Relaxed structures from a DFT study of these cases:
- N on Si's site with added H near the interface of Al2O3 on Si(001)
- N on Si's site near the interface of Al2O3 on Si(001)

They can include metastable forms and reference structures, such as a clean host or a free molecule. Learned potentials proposed many of the starting structures, and made any amorphous part.

A periodic cell (Al54H5O93Si104, net moment 1 μB), relaxed in HSE06:
256
Lattice="10.8885 0 0 0 10.8885 0 0.0498 0.3116 31.9149" pbc="T T T"
O 1.439 4.248 0.082
O 4.036 7.112 0.118
Si 8.397 2.591 0.538
Si 0.232 5.307 0.537
Si 5.11 5.942 0.526
Si 6.017 10.435 0.501
Si 10.71 0.466 0.675
Si 2.558 3.2 0.716
Si 3.044 8.278 0.703
Si 7.745 8.776 0.669
Si 6.905 1.345 1.821
Si 1.379 7 1.787
Si 9.563 4.178 1.887
Si 6.801 6.988 1.855
Si 9.502 9.726 1.896
Si 1.431 1.565 1.978
Si 4.118 4.359 1.974
Si 4.311 9.695 2
Si 5.567 2.862 3.106
Si 2.844 0.172 3.242
Si 8.207 5.604 3.172
Si 0.04 8.336 3.18
Si 0.007 2.866 3.333
Si 2.72 5.714 3.274
Si 8.213 0.156 3.36
Si 5.539 8.29 3.378
Si 4.231 1.554 4.532
Si 6.864 4.229 4.551
Si 1.379 4.32 4.585
Si 9.56 6.971 4.569
Si 1.425 9.687 4.566
Si 9.565 1.52 4.703
Si 4.106 6.98 4.68
Si 6.88 9.657 4.715
Si 2.97 3.083 5.747
Si 10.893 0.068 5.967
Si 5.489 0.175 5.995
Si 8.186 2.9 5.996
Si 0.023 5.625 5.981
Si 5.505 5.587 5.95
Si 2.744 8.344 5.995
Si 8.223 8.273 6.02
H 2.082 2.108 6.616
Si 4.168 4.272 7.343
Si 9.554 4.257 7.346
Si 4.109 9.696 7.348
Si 6.844 1.524 7.367
Si 6.839 6.927 7.351
Si 1.392 6.971 7.353
Si 9.568 9.637 7.359
Si 1.089 1.194 7.677
Si 8.22 0.144 8.702
Si 5.466 2.875 8.705
Si 2.762 5.591 8.687
Si 8.195 5.587 8.724
Si 0.045 8.317 8.726
Si 5.47 8.308 8.693
Si 10.845 2.881 8.767
Si 2.758 10.96 8.795
Si 1.398 4.229 10.048
Si 6.851 9.666 10.05
Si 4.109 1.51 10.056
Si 9.525 1.498 10.132
Si 6.832 4.22 10.08
Si 4.123 6.933 10.077
Si 9.558 6.971 10.065
Si 1.381 9.63 10.144
Si 5.504 0.168 11.38
Si 2.728 2.839 11.403
Si 0.031 5.601 11.385
Si 5.523 5.605 11.446
Si 8.2 8.315 11.444
Si 10.904 0.13 11.485
Si 8.128 2.842 11.476
Si 2.744 8.247 11.46
Si 4.149 4.17 12.701
Si 9.52 4.275 12.715
Si 4.165 9.669 12.682
Si 1.387 1.506 12.823
Si 1.363 6.901 12.817
Si 6.796 1.469 12.867
Si 6.892 6.957 12.859
Si 9.509 9.673 12.862
Si 2.81 5.496 14.029
Si 10.826 2.929 14.063
Si 5.517 8.411 14.108
Si 2.843 10.98 14.068
Si 5.424 2.856 14.183
Si 8.263 5.563 14.231
Si 10.862 8.264 14.178
Si 8.136 11.023 14.284
Si 4.143 6.957 15.268
Si 1.424 4.172 15.373
Si 1.427 9.66 15.37
Si 9.485 1.645 15.525
Si 6.818 4.188 15.537
Si 4.083 1.462 15.567
Si 9.584 6.93 15.694
Si 6.757 9.671 15.722
Si 0.449 0.591 16.413
Si 2.139 2.267 16.573
Si 2.663 8.123 16.617
Si 5.685 5.895 16.652
Si 0.508 5.793 16.764
Si 7.943 2.72 17.042
Si 7.963 8.092 17.033
Si 5.589 0.425 17.093
O 1.56 7.007 17.152
O 6.842 6.901 17.293
O 6.96 1.374 17.507
H 0.136 0.3 17.841
H 4.903 5.344 17.774
O 3.582 8.7 17.799
O 2.177 2.346 18.234
O 0.435 5.033 18.215
O 8.51 8.749 18.397
O 8.272 3.34 18.471
O 5.194 0.371 18.729
Al 1.608 0.847 19.291
Al 1.067 3.619 19.253
O 1.491 10.027 19.291
Al 7.023 0.884 19.407
Al 3.726 8.262 19.458
O 8.78 0.602 19.607
O 2.504 4.662 19.603
O 5.424 7.605 19.62
O 0.341 2.046 19.687
O 5.418 4.694 19.834
Al 1.161 6.038 19.755
O 7.92 5.607 19.864
Al 8.643 9.629 19.933
Al 6.26 6.15 20.047
O 2.243 7.468 20.003
Al 7.628 3.771 20.144
O 10.691 7.195 20.098
O 6.579 2.29 20.316
O 6.906 10.161 20.316
Al 4.443 0.208 20.412
Al 0.854 8.773 20.357
O 2.899 1.05 20.503
Al 9.828 1.596 20.629
Al 3.908 4.42 20.584
O 0.287 4.666 20.582
Al 9.12 6.626 20.703
O 4.284 9.402 20.692
O 10.167 9.616 20.809
Al 6.021 8.715 20.97
O 8.079 8.101 21.085
O 9.066 3.126 21.157
O 4.139 3.027 21.635
O 6.119 6.603 21.796
O 5.23 0.727 21.922
O 10.615 0.921 22.039
O 3.417 5.487 22.014
Al 2.822 1.894 22.059
Al 5.857 2.493 22.065
O 6.935 4.048 22.056
Al 10.441 4.434 22.147
O 1.377 9.196 22.114
O 9.091 5.687 22.231
O 1.542 3.103 22.39
Al 10.646 10.028 22.516
O 6.218 9.133 22.735
Al 4.665 6.459 22.757
O 7.369 1.663 22.907
Al 8.212 8.437 22.886
Al 6.67 10.925 22.905
Al 8.331 3.114 22.963
Al 2.182 4.635 22.981
O 0.728 5.596 23.057
Al 7.231 5.569 23.098
O 10 8.298 23.183
O 8.351 10.209 23.25
O 2.177 0.871 23.321
O 3.99 7.958 23.258
O 10.077 3.159 23.432
Al 2.434 8.759 23.405
Al 0.436 1.798 23.501
Al 10.914 6.987 23.944
O 5.3 2.728 23.97
O 5.497 5.563 23.991
O 7.662 7.144 23.957
O 10.75 10.817 24.24
O 7.972 4.347 24.304
Al 4.988 9.171 24.273
O 2.997 4.143 24.446
O 5.736 10.821 24.493
O 1.477 7.831 24.57
Al 4.763 4.199 24.708
O 3.207 9.743 24.72
Al 9.138 10.474 24.832
Al 2.155 0.434 25.076
Al 5.091 1.417 25.087
O 1.058 2.048 25.285
O 10.278 6.149 25.356
Al 8.889 5.064 25.586
Al 7.409 7.679 25.643
O 5.721 8.29 25.643
O 3.459 1.561 25.674
O 8.566 9.039 25.695
Al 2.344 3.134 25.845
O 8.552 0.59 26.186
Al 2.017 8.439 26.188
O 7.744 6.102 26.439
O 1.451 10.22 26.432
O 4.523 4.342 26.483
O 5.885 2.005 26.567
O 1.869 4.882 26.613
O 9.885 4.225 26.807
O 3.485 7.435 26.752
Al 0.292 5.75 26.918
Al 3.43 5.703 27.06
Al 7.366 1.364 27.184
O 0.816 7.523 27.177
Al 5.207 8.115 27.416
Al 8.243 9.757 27.352
O 2.784 2.872 27.71
Al 4.755 2.867 27.686
O 7.263 8.29 27.668
Al 0.426 10.866 27.738
O 9.953 9.73 27.942
Al 9.684 2.984 27.99
O 7.976 2.649 28.17
Al 7.636 6.594 28.162
O 7.071 10.884 28.224
O 10.632 1.528 28.325
O 5.673 6.543 28.252
O 4.709 9.425 28.383
O 9.451 6.901 28.534
Al 10.659 8.142 28.473
O 0.521 5.243 28.682
O 4.457 1.357 28.792
Al 1.922 4.207 28.779
O 3.346 5.274 28.833
Al 2.728 1.553 28.946
O 1.814 10.96 28.926
O 5.629 3.782 28.96
Al 5.475 10.75 29.13
O 7.981 5.231 29.282
Al 5.025 5.404 29.412
Al 7.314 3.643 29.527
Al 9.83 5.419 29.616
O 9.915 3.52 29.673
O 1.666 2.726 29.849
O 0.576 8.614 29.87
Al 10.884 2.095 30.162
Al 1.42 9.963 30.367
O 5.73 10.909 30.847
O 0.425 0.458 31.033
O 5.536 5.588 31.028
O 7.56 3.181 31.154
O 10.296 6.011 31.174
H 8.222 8.705 31.206
H 3.395 2.871 31.544
O 2.644 9.637 31.484
O 9.819 2.014 31.876

A periodic cell (Al54H5O93Si104, charge +1), relaxed in HSE06:
256
Lattice="10.8885 0 0 0 10.8885 0 0.0498 0.3116 31.9149" pbc="T T T"
O 1.411 4.233 0.093
O 4.006 7.102 0.129
Si 8.357 2.589 0.542
Si 0.207 5.295 0.535
Si 5.085 5.935 0.525
Si 5.99 10.428 0.495
Si 10.679 0.467 0.668
Si 2.534 3.187 0.715
Si 3.013 8.264 0.719
Si 7.72 8.768 0.66
Si 6.844 1.347 1.827
Si 1.356 6.971 1.802
Si 9.532 4.177 1.882
Si 6.777 6.983 1.85
Si 9.48 9.717 1.88
Si 1.405 1.556 1.975
Si 4.089 4.349 1.977
Si 4.294 9.682 2.001
Si 5.501 2.849 3.142
Si 2.825 0.161 3.229
Si 8.178 5.601 3.169
Si 0.012 8.324 3.167
Si 8.176 0.146 3.331
Si 10.87 2.869 3.321
Si 2.696 5.685 3.293
Si 5.522 8.279 3.38
Si 6.833 4.224 4.544
Si 1.412 9.672 4.538
Si 4.145 1.54 4.584
Si 1.355 4.288 4.613
Si 9.536 6.974 4.558
Si 9.521 1.52 4.664
Si 4.088 6.966 4.676
Si 6.866 9.655 4.705
Si 10.895 0.093 5.913
Si 2.79 2.945 5.908
Si 5.486 0.181 5.988
Si 8.169 2.904 5.981
Si 5.477 5.567 5.95
Si 10.889 5.634 5.968
Si 2.722 8.334 5.984
Si 8.23 8.294 6.014
Si 1.182 1.726 7.099
Si 4.127 4.24 7.341
Si 9.515 4.288 7.33
Si 6.84 6.923 7.335
Si 1.387 6.963 7.346
Si 4.15 9.644 7.317
Si 6.847 1.524 7.36
Si 9.589 9.667 7.358
H 2.072 0.934 8.144
Si 8.226 0.148 8.697
Si 5.482 2.886 8.699
Si 10.853 2.927 8.703
Si 2.772 5.6 8.688
Si 8.188 5.607 8.726
Si 0.048 8.316 8.713
Si 5.497 8.289 8.7
Si 2.974 10.807 8.955
Si 1.412 4.231 10.032
Si 6.877 9.659 10.049
Si 4.187 1.533 10.113
Si 9.566 1.496 10.092
Si 6.849 4.226 10.079
Si 4.139 6.931 10.078
Si 9.567 6.976 10.064
Si 1.365 9.611 10.166
Si 5.564 0.159 11.411
Si 2.736 2.843 11.404
Si 8.182 2.852 11.449
Si 0.051 5.605 11.377
Si 0.03 0.146 11.497
Si 5.539 5.605 11.453
Si 2.778 8.255 11.466
Si 8.218 8.314 11.451
Si 4.165 4.171 12.702
Si 9.547 4.285 12.714
Si 4.193 9.677 12.694
Si 1.409 1.514 12.832
Si 1.382 6.905 12.811
Si 6.856 1.482 12.868
Si 6.909 6.959 12.864
Si 9.524 9.675 12.864
Si 2.829 5.501 14.03
Si 10.844 2.936 14.069
Si 5.538 8.412 14.118
Si 2.866 10.987 14.074
Si 5.454 2.858 14.175
Si 8.282 5.566 14.231
Si 10.883 8.267 14.175
Si 8.166 11.026 14.296
Si 4.161 6.958 15.272
Si 1.443 4.177 15.376
Si 1.448 9.664 15.368
Si 9.508 1.65 15.532
Si 6.84 4.189 15.536
Si 4.109 1.47 15.567
Si 9.603 6.935 15.69
Si 6.775 9.678 15.727
Si 0.472 0.593 16.412
Si 2.162 2.272 16.577
Si 2.681 8.127 16.619
Si 5.705 5.894 16.653
Si 0.523 5.798 16.767
Si 7.96 2.721 17.049
Si 7.983 8.097 17.032
Si 5.607 0.431 17.1
O 1.572 7.014 17.137
O 6.863 6.904 17.274
O 6.978 1.377 17.502
H 0.152 0.293 17.833
H 4.929 5.336 17.774
O 3.601 8.703 17.796
O 2.192 2.347 18.232
O 0.445 5.036 18.21
O 8.532 8.754 18.389
O 8.29 3.35 18.468
O 5.204 0.376 18.725
Al 1.622 0.848 19.301
Al 1.071 3.622 19.261
O 1.498 10.029 19.28
Al 7.036 0.884 19.417
Al 3.744 8.258 19.457
O 8.792 0.604 19.604
O 2.507 4.663 19.605
O 5.442 7.606 19.608
O 0.351 2.045 19.681
O 5.415 4.701 19.826
Al 1.171 6.04 19.768
O 7.927 5.609 19.862
Al 8.656 9.629 19.934
O 2.255 7.471 19.994
Al 6.265 6.148 20.054
O 10.701 7.197 20.098
Al 7.645 3.773 20.15
O 6.59 2.296 20.31
O 6.917 10.158 20.304
Al 4.454 0.205 20.416
Al 0.865 8.777 20.356
O 2.911 1.049 20.506
Al 9.84 1.595 20.631
Al 3.912 4.422 20.587
O 0.286 4.668 20.579
Al 9.129 6.627 20.706
O 4.298 9.399 20.689
O 10.179 9.62 20.805
Al 6.037 8.71 20.969
O 8.088 8.104 21.081
O 9.078 3.124 21.157
O 4.148 3.027 21.633
O 6.123 6.612 21.794
O 5.246 0.727 21.917
O 10.628 0.921 22.039
O 3.422 5.49 22.015
Al 2.83 1.899 22.062
Al 5.866 2.496 22.064
O 6.944 4.052 22.051
O 1.386 9.196 22.11
Al 10.449 4.436 22.15
O 9.097 5.686 22.231
O 1.55 3.109 22.387
Al 10.655 10.027 22.517
O 6.231 9.135 22.732
Al 4.669 6.462 22.759
O 7.376 1.667 22.906
Al 8.217 8.441 22.886
Al 6.681 10.928 22.909
Al 8.339 3.116 22.965
Al 2.187 4.639 22.985
O 0.733 5.6 23.054
Al 7.238 5.571 23.099
O 10.006 8.299 23.18
O 8.362 10.213 23.25
O 2.183 0.875 23.321
O 3.997 7.963 23.255
O 10.085 3.16 23.433
Al 2.439 8.759 23.406
Al 0.443 1.798 23.503
Al 10.918 6.989 23.944
O 5.303 2.73 23.966
O 5.503 5.563 23.988
O 7.669 7.145 23.955
O 10.76 10.815 24.241
O 7.976 4.348 24.303
Al 4.993 9.173 24.273
O 2.999 4.149 24.451
O 5.742 10.822 24.491
O 1.481 7.832 24.572
Al 4.769 4.201 24.708
O 3.211 9.745 24.72
Al 9.147 10.472 24.834
Al 2.159 0.432 25.074
Al 5.094 1.418 25.083
O 1.06 2.047 25.286
O 10.282 6.15 25.357
Al 8.89 5.067 25.585
Al 7.412 7.68 25.641
O 5.724 8.291 25.642
O 3.462 1.561 25.67
O 8.572 9.037 25.695
Al 2.349 3.129 25.842
O 8.557 0.586 26.189
Al 2.021 8.438 26.19
O 7.744 6.103 26.438
O 1.458 10.221 26.435
O 4.527 4.343 26.483
O 5.886 2.003 26.564
O 1.867 4.874 26.63
O 3.488 7.433 26.748
O 9.883 4.229 26.809
Al 0.289 5.753 26.921
Al 3.434 5.703 27.057
Al 7.365 1.36 27.181
O 0.819 7.523 27.183
Al 5.209 8.114 27.413
Al 8.245 9.756 27.351
O 2.788 2.865 27.704
Al 4.756 2.865 27.681
O 7.263 8.291 27.668
Al 0.426 10.867 27.731
O 9.955 9.731 27.945
Al 9.679 2.985 27.985
O 7.974 2.645 28.169
Al 7.633 6.594 28.16
O 7.07 10.883 28.226
O 10.635 1.532 28.316
O 5.675 6.543 28.256
O 4.703 9.42 28.383
O 9.448 6.901 28.535
Al 10.657 8.142 28.476
O 0.514 5.24 28.687
O 4.457 1.354 28.791
Al 1.921 4.208 28.751
O 3.345 5.274 28.829
Al 2.729 1.551 28.941
O 1.806 10.96 28.936
O 5.626 3.779 28.96
Al 5.471 10.747 29.12
O 7.976 5.23 29.284
Al 5.021 5.401 29.407
Al 7.311 3.64 29.521
Al 9.823 5.418 29.612
O 9.904 3.513 29.677
O 1.667 2.73 29.842
O 0.561 8.61 29.884
Al 10.888 2.096 30.139
Al 1.4 9.965 30.371
O 5.706 10.898 30.846
O 0.401 0.469 31.031
O 5.513 5.582 31.034
O 7.531 3.181 31.156
O 10.276 6.009 31.177
H 8.194 8.693 31.199
O 2.592 9.637 31.526
H 3.377 2.856 31.551
O 9.775 2.007 31.9

A periodic cell (Al54H5O93Si104, net moment 1 μB), relaxed in HSE06:
256
Lattice="10.8885 0 0 0 10.8885 0 0.0498 0.3116 31.9149" pbc="T T T"
O 1.414 4.234 0.085
O 4.004 7.101 0.116
Si 0.211 5.297 0.543
Si 5.083 5.94 0.533
Si 5.994 10.428 0.506
Si 8.362 2.591 0.551
Si 10.677 0.467 0.683
Si 2.535 3.189 0.719
Si 3.014 8.256 0.729
Si 7.722 8.771 0.676
Si 6.86 1.343 1.838
Si 1.36 6.965 1.823
Si 9.538 4.177 1.892
Si 6.775 6.991 1.868
Si 9.474 9.72 1.907
Si 1.404 1.56 1.98
Si 4.09 4.354 1.978
Si 4.293 9.68 2.003
Si 5.515 2.858 3.129
Si 2.82 0.153 3.227
Si 8.181 5.604 3.179
Si 0.017 8.329 3.185
Si 10.876 2.872 3.336
Si 2.692 5.665 3.316
Si 8.18 0.157 3.371
Si 5.516 8.29 3.4
Si 4.124 1.577 4.545
Si 6.843 4.219 4.553
Si 9.531 6.981 4.571
Si 1.409 9.678 4.563
Si 9.559 1.51 4.695
Si 1.357 4.27 4.655
Si 4.092 6.955 4.682
Si 6.853 9.667 4.736
Si 0.067 0.132 5.972
Si 2.759 2.888 5.951
Si 8.2 2.905 5.984
Si 5.483 5.561 5.956
Si 10.887 5.636 5.98
Si 2.731 8.323 5.984
Si 8.225 8.303 6.033
Si 5.385 0.265 6.092
H 4.365 1.206 6.964
Si 1.429 1.493 7.329
Si 4.137 4.211 7.325
Si 6.851 6.909 7.344
Si 6.903 1.539 7.388
Si 9.566 4.249 7.351
Si 1.393 6.959 7.355
Si 4.095 9.623 7.378
Si 9.618 9.664 7.351
Si 2.757 0.121 8.718
Si 8.262 0.138 8.705
Si 0.047 2.856 8.683
Si 5.496 2.883 8.708
Si 2.785 5.581 8.68
Si 8.213 5.584 8.725
Si 0.062 8.323 8.724
Si 5.496 8.278 8.702
Si 4.131 1.501 10.031
Si 1.41 4.225 10.03
Si 6.873 9.664 10.039
Si 9.586 1.509 10.096
Si 6.847 4.234 10.083
Si 4.134 6.929 10.078
Si 9.57 6.98 10.057
Si 1.392 9.679 10.11
Si 5.53 0.174 11.364
Si 2.753 2.841 11.381
Si 8.183 2.858 11.441
Si 0.053 5.61 11.368
Si 2.764 8.291 11.425
Si 8.216 8.319 11.441
Si 0.033 0.141 11.489
Si 5.538 5.613 11.456
Si 4.165 4.17 12.694
Si 9.55 4.288 12.707
Si 4.192 9.682 12.672
Si 1.415 1.518 12.815
Si 6.838 1.48 12.835
Si 1.387 6.927 12.783
Si 6.91 6.966 12.86
Si 9.524 9.679 12.856
Si 2.827 5.513 14.008
Si 10.849 2.939 14.057
Si 5.534 8.42 14.105
Si 2.868 10.989 14.059
Si 5.457 2.859 14.163
Si 8.285 5.57 14.224
Si 10.883 8.271 14.164
Si 8.155 0.145 14.275
Si 4.159 6.963 15.26
Si 1.444 4.19 15.363
Si 1.449 9.667 15.358
Si 9.505 1.654 15.518
Si 6.84 4.193 15.527
Si 4.109 1.473 15.556
Si 9.604 6.941 15.684
Si 6.773 9.683 15.714
Si 0.475 0.603 16.396
Si 2.162 2.283 16.561
Si 5.705 5.9 16.641
Si 2.679 8.129 16.611
Si 0.523 5.803 16.759
Si 7.96 2.726 17.038
Si 7.98 8.102 17.024
Si 5.605 0.434 17.087
O 1.574 7.016 17.146
O 6.858 6.911 17.279
O 6.976 1.381 17.502
H 0.167 0.313 17.826
H 4.929 5.346 17.767
O 3.592 8.707 17.796
O 2.183 2.355 18.223
O 0.443 5.042 18.209
O 8.522 8.756 18.392
O 8.283 3.347 18.468
O 5.205 0.38 18.721
Al 1.072 3.624 19.247
Al 1.615 0.852 19.282
O 1.492 10.032 19.289
Al 7.031 0.89 19.402
Al 3.731 8.265 19.454
O 8.788 0.607 19.603
O 2.508 4.667 19.6
O 5.429 7.608 19.616
O 0.35 2.051 19.683
O 5.417 4.698 19.831
Al 1.164 6.043 19.754
O 7.921 5.612 19.861
Al 8.648 9.634 19.93
Al 6.26 6.152 20.049
O 2.247 7.473 20
Al 7.635 3.774 20.141
O 10.693 7.199 20.097
O 6.585 2.294 20.311
O 6.911 10.167 20.309
Al 4.452 0.213 20.404
Al 0.857 8.778 20.356
O 2.906 1.055 20.495
Al 9.836 1.6 20.626
Al 3.909 4.423 20.584
O 0.291 4.669 20.578
Al 9.121 6.633 20.701
O 4.29 9.408 20.685
O 10.169 9.619 20.809
Al 6.027 8.72 20.965
O 8.078 8.106 21.082
O 9.071 3.13 21.154
O 4.143 3.03 21.633
O 6.119 6.605 21.796
O 5.233 0.731 21.917
O 10.617 0.924 22.039
O 3.416 5.489 22.014
Al 2.828 1.893 22.056
Al 5.86 2.497 22.062
O 6.938 4.051 22.053
Al 10.439 4.44 22.141
O 1.377 9.197 22.114
O 9.091 5.691 22.228
O 1.546 3.102 22.388
Al 10.647 10.029 22.517
O 6.219 9.136 22.731
Al 4.663 6.462 22.757
O 7.37 1.667 22.906
Al 8.21 8.441 22.886
Al 6.67 10.929 22.905
Al 8.333 3.117 22.961
Al 2.18 4.636 22.98
O 0.727 5.598 23.055
Al 7.23 5.571 23.097
O 9.998 8.299 23.182
O 2.179 0.871 23.319
O 3.989 7.962 23.255
O 8.351 10.212 23.252
O 10.079 3.165 23.427
Al 2.43 8.759 23.407
Al 0.441 1.806 23.495
Al 10.911 6.986 23.944
O 5.298 2.73 23.97
O 5.495 5.564 23.99
O 7.66 7.146 23.956
O 10.752 10.814 24.241
O 7.971 4.349 24.301
Al 4.984 9.174 24.273
O 2.994 4.146 24.447
O 5.73 10.824 24.49
O 1.472 7.831 24.572
Al 4.76 4.201 24.709
O 3.201 9.743 24.724
Al 9.139 10.475 24.834
Al 2.147 0.435 25.076
Al 5.085 1.419 25.087
O 1.055 2.052 25.28
O 10.274 6.148 25.357
Al 8.884 5.064 25.587
Al 7.404 7.679 25.643
O 5.716 8.291 25.642
O 3.452 1.562 25.674
O 8.562 9.039 25.695
Al 2.341 3.135 25.846
O 8.545 0.589 26.186
Al 2.013 8.441 26.191
O 7.737 6.101 26.438
O 1.448 10.223 26.44
O 4.516 4.341 26.485
O 5.877 2.003 26.57
O 1.862 4.88 26.617
O 9.877 4.224 26.809
O 3.48 7.433 26.753
Al 0.285 5.749 26.921
Al 3.424 5.702 27.064
Al 7.358 1.363 27.186
O 0.811 7.522 27.178
Al 5.201 8.114 27.416
Al 8.235 9.757 27.352
O 2.776 2.869 27.713
Al 4.746 2.865 27.689
O 7.256 8.289 27.666
Al 0.421 10.864 27.747
O 9.945 9.729 27.941
Al 9.676 2.984 27.994
O 7.967 2.648 28.172
Al 7.627 6.591 28.161
O 7.064 10.883 28.227
O 10.623 1.527 28.327
O 5.665 6.542 28.256
O 4.701 9.424 28.382
O 9.442 6.898 28.531
Al 10.649 8.141 28.471
O 0.511 5.24 28.684
O 4.448 1.355 28.795
Al 1.914 4.205 28.779
O 3.337 5.273 28.835
O 1.804 10.958 28.943
Al 2.719 1.552 28.952
O 5.62 3.782 28.963
Al 5.466 10.748 29.131
O 7.971 5.231 29.285
Al 5.016 5.405 29.418
Al 7.305 3.642 29.531
Al 9.82 5.419 29.62
O 9.901 3.518 29.678
O 1.653 2.725 29.85
O 0.56 8.616 29.869
Al 10.87 2.095 30.167
Al 1.395 9.963 30.384
O 5.71 10.902 30.851
O 0.396 0.461 31.039
O 5.52 5.589 31.037
O 7.535 3.18 31.16
O 10.286 6.013 31.176
H 8.201 8.696 31.215
H 3.375 2.863 31.546
O 2.589 9.623 31.528
O 9.781 2.009 31.887
